Relaxed surfaces of Na2MgPb (Cmcm)

Miller indices refer to the conventional cell with roughly a = 9.5 Å, b = 8.0 Å, c = 6.0 Å. A slab's termination, or an adsorbate's site, needn't be the most stable one. Unless it was free, the lattice is the bulk crystal's, which may come from another functional.

A (100) slab (6 Mg, 12 Na and 6 Pb atoms), relaxed in r2SCAN:
24
Lattice="6.0549 0 0 0 8.2274 0 0 0 27.937" pbc="T T F"
Na 4.541 2.943 7.623
Na 1.514 5.284 7.623
Mg 0 0 8.978
Mg 3.027 0 8.978
Pb 1.514 2.42 9.119
Pb 4.541 5.808 9.119
Na 4.541 2.906 10.875
Na 1.514 5.322 10.875
Na 1.514 1.183 12.231
Na 4.541 7.045 12.231
Pb 4.541 1.692 13.968
Mg 0 4.114 13.968
Mg 3.027 4.114 13.968
Pb 1.514 6.535 13.968
Na 1.514 1.183 15.706
Na 4.541 7.045 15.706
Na 4.541 2.906 17.062
Na 1.514 5.322 17.062
Pb 1.514 2.42 18.818
Pb 4.541 5.808 18.818
Mg 0 0 18.959
Mg 3.027 0 18.959
Na 4.541 2.943 20.314
Na 1.514 5.284 20.314

A (110) slab (6 Mg, 12 Na and 6 Pb atoms), relaxed in r2SCAN:
24
Lattice="6.0549 0 0 0 6.3597 0 0 0 33.2609" pbc="T T F"
Na 1.514 5.798 7.657
Pb 1.514 2.62 8.522
Na 4.541 3.981 9.337
Mg 0.001 1.049 10.349
Mg 3.027 1.049 10.349
Na 1.514 4.194 11.489
Pb 4.541 5.824 12.173
Na 4.541 2.644 13.308
Na 1.514 0.456 13.684
Pb 1.514 3.639 14.793
Na 4.541 5.273 15.51
Mg 0 2.076 16.63
Mg 3.027 2.076 16.63
Na 1.514 5.239 17.751
Pb 4.541 0.513 18.468
Na 4.541 3.696 19.577
Na 1.514 1.508 19.952
Pb 1.514 4.687 21.088
Na 4.541 6.317 21.772
Mg -0.001 3.103 22.912
Mg 3.028 3.103 22.912
Na 1.514 0.171 23.924
Pb 4.541 1.531 24.739
Na 4.541 4.714 25.604

A (310) slab (8 Mg, 16 Na and 8 Pb atoms), relaxed in r2SCAN:
32
Lattice="6.0549 0 0 0 13.2599 0 0 0 25.6137" pbc="T T F"
Pb 1.514 7.951 7.577
Na 1.514 2.424 7.864
Na 1.514 10.986 8.114
Mg 0.006 5.651 8.179
Mg 3.022 5.651 8.179
Na 4.541 8.661 8.843
Na 4.541 0.271 8.879
Pb 4.541 3.416 9.099
Pb 1.514 0.172 10.291
Na 1.514 7.846 10.841
Na 1.514 3.591 10.927
Mg 3.034 11.162 11.243
Mg 6.048 11.162 11.243
Na 4.541 5.612 11.618
Na 4.541 1.421 11.886
Pb 4.541 8.976 12.22
Pb 1.514 5.778 13.394
Na 1.514 0.072 13.728
Na 1.514 9.141 13.996
Mg 0.007 3.591 14.37
Mg 3.021 3.591 14.37
Na 4.541 11.163 14.687
Na 4.541 6.908 14.772
Pb 4.541 1.321 15.323
Pb 1.514 11.337 16.515
Na 1.514 1.223 16.734
Na 1.514 6.092 16.771
Mg 3.033 9.102 17.435
Mg 6.049 9.102 17.435
Na 4.541 3.767 17.5
Na 4.541 12.329 17.75
Pb 4.541 6.802 18.036

A (311) slab (16 Mg, 32 Na and 16 Pb atoms), relaxed in r2SCAN:
64
Lattice="10.2153 0 0 -0.5516 17.5536 0 0 0 25.5994" pbc="T T F"
Mg 1.025 15.603 7.846
Na 8.306 2.581 8.363
Na 7.991 11.369 8.352
Mg 3.234 4.772 8.616
Pb 6.111 4.954 8.719
Na 4.782 7.842 8.727
Mg 3.027 13.47 8.747
Na 4.4 16.625 8.7
Pb 5.849 13.727 8.765
Na 1.811 1.39 8.985
Na 8.676 6.87 9.119
Na 1.565 10.167 9.06
Pb 0.212 13.185 9.124
Pb 0.536 4.386 9.215
Na 8.2 15.725 9.323
Mg 5 2.724 10.041
Mg 4.839 11.478 10.076
Pb 9.673 0.798 11.138
Na 1.529 6.816 11.092
Pb 9.395 9.609 11.064
Na 1.186 15.594 11.236
Mg 6.592 9.309 11.289
Mg 6.83 0.608 11.372
Na 8.291 4.037 11.364
Pb 3.731 9.24 11.426
Na 7.987 12.833 11.406
Pb 3.986 0.448 11.454
Na 5.132 5.941 11.703
Na 4.854 14.775 11.741
Na 1.896 3.19 11.912
Na 1.615 11.998 11.925
Mg 8.478 7.341 12.697
Mg 8.088 16.221 12.903
Na 5.006 2.818 13.687
Na 4.735 11.564 13.675
Na 1.77 0.067 13.896
Na 1.497 8.787 13.859
Pb 2.916 5.56 14.145
Na 8.826 1.972 14.236
Mg 0.072 5.401 14.228
Na 8.579 10.729 14.194
Pb 2.619 14.322 14.173
Mg -0.241 14.253 14.311
Na 5.165 7.968 14.363
Pb 7.445 5.211 14.462
Pb 7.171 13.952 14.535
Na 4.821 16.746 14.507
Mg 1.512 12.084 15.524
Mg 1.902 3.285 15.558
Na 8.366 7.837 16.276
Pb 6.366 1.622 16.384
Pb 6.138 10.377 16.476
Na 4.785 13.395 16.54
Na 7.89 16.692 16.48
Na 5.091 4.618 16.614
Pb 0.502 9.835 16.835
Pb 0.791 1.055 16.88
Na 1.95 6.937 16.899
Mg 3.324 10.092 16.853
Na 1.569 15.72 16.873
Mg 3.668 1.237 16.984
Na 8.811 3.427 17.237
Na 8.575 12.193 17.247
Mg 5.326 7.959 17.754
